Relaxed structures: Si0.21875Ge0.78125/Si0.4375Ge0.5625 on Ge(001)

Each layer is strained to the substrate's lattice, and an alloy is one quasirandom cell.

A superlattice of the two layers (Ge63Si33), relaxed in r2SCAN:
96
Lattice="7.9903 0 0 0 7.9903 0 0 0 33.0879" pbc="T T T"
Si 3.992 0.018 0.738
Ge 3.999 3.976 0.674
Ge 7.988 4.009 0.654
Ge 0.005 7.977 0.709
Si 5.975 0.003 2.054
Ge 1.993 4.022 2.08
Ge 5.999 3.994 2.08
Si 2.016 7.967 2.075
Ge 1.969 1.97 3.447
Si 2.004 6.022 3.431
Ge 5.985 6.031 3.443
Ge 6.022 1.96 3.462
Si 0.007 1.983 4.842
Ge 3.989 1.987 4.841
Ge 0.033 6.011 4.815
Ge 3.962 6.007 4.836
Ge 0.033 0.025 6.238
Ge 0.005 3.974 6.203
Ge 3.99 3.993 6.234
Ge 3.962 0.006 6.271
Si 1.988 0.01 7.639
Ge 6.001 0.006 7.633
Ge 1.992 3.986 7.643
Ge 5.998 3.99 7.637
Ge 1.972 1.962 9.042
Ge 1.996 6.028 9.012
Ge 5.992 6 9.038
Ge 6.016 1.99 9.068
Si 0.01 1.984 10.433
Ge 0.006 6.006 10.429
Ge 3.983 1.96 10.458
Ge 3.987 6.03 10.453
Ge 0.004 0.027 11.842
Ge 0.015 3.968 11.789
Ge 3.98 3.993 11.829
Si 3.99 0.002 11.866
Si 5.972 0.009 13.179
Ge 1.983 4.011 13.247
Ge 6.006 3.982 13.198
Si 2.017 7.976 13.203
Ge 1.974 1.953 14.61
Ge 6.016 1.96 14.596
Si 1.991 6.036 14.565
Ge 5.998 6.026 14.551
Ge 3.971 6.006 15.937
Si 7.986 1.95 15.989
Ge 3.999 1.987 15.996
Ge 0.023 6.04 15.958
Ge 0.004 3.973 17.31
Si 7.97 0.019 17.362
Ge 3.991 4.013 17.366
Ge 4.018 7.974 17.393
Ge 1.962 7.972 18.747
Si 6.029 7.967 18.728
Ge 1.978 4.014 18.763
Ge 6.012 4.021 18.751
Ge 6.003 1.96 20.121
Si 1.957 6 20.122
Si 6.035 6.031 20.09
Ge 1.989 1.991 20.165
Ge 4.004 6.005 21.421
Si 4.007 1.986 21.485
Si 7.98 1.966 21.512
Si 7.983 6.027 21.455
Ge 4.028 3.981 22.834
Ge 7.958 4.011 22.805
Si 7.988 7.976 22.833
Ge 3.996 0.014 22.86
Ge 1.984 4.018 24.212
Si 6.006 4.017 24.209
Si 1.963 7.967 24.184
Si 6.027 7.966 24.183
Ge 6.033 1.989 25.543
Si 1.987 6.03 25.542
Si 6.003 5.999 25.512
Ge 1.957 1.957 25.575
Ge 4.005 1.983 26.933
Ge 4.004 6.008 26.869
Ge 7.98 6.024 26.907
Si 7.98 1.965 26.965
Si 7.957 0.012 28.306
Ge 3.996 4.013 28.3
Ge 7.99 3.979 28.295
Ge 4.03 7.971 28.334
Ge 1.997 4.019 29.716
Ge 5.994 4.018 29.717
Ge 1.963 7.963 29.672
Si 6.028 7.967 29.686
Ge 2 1.979 31.094
Ge 5.994 1.955 31.084
Si 1.969 6.008 31.071
Si 6.024 6.032 31.051
Si 0.003 1.984 32.438
Ge 4.001 6.041 32.402
Si 7.987 6.008 32.387
Si 3.995 1.951 32.454
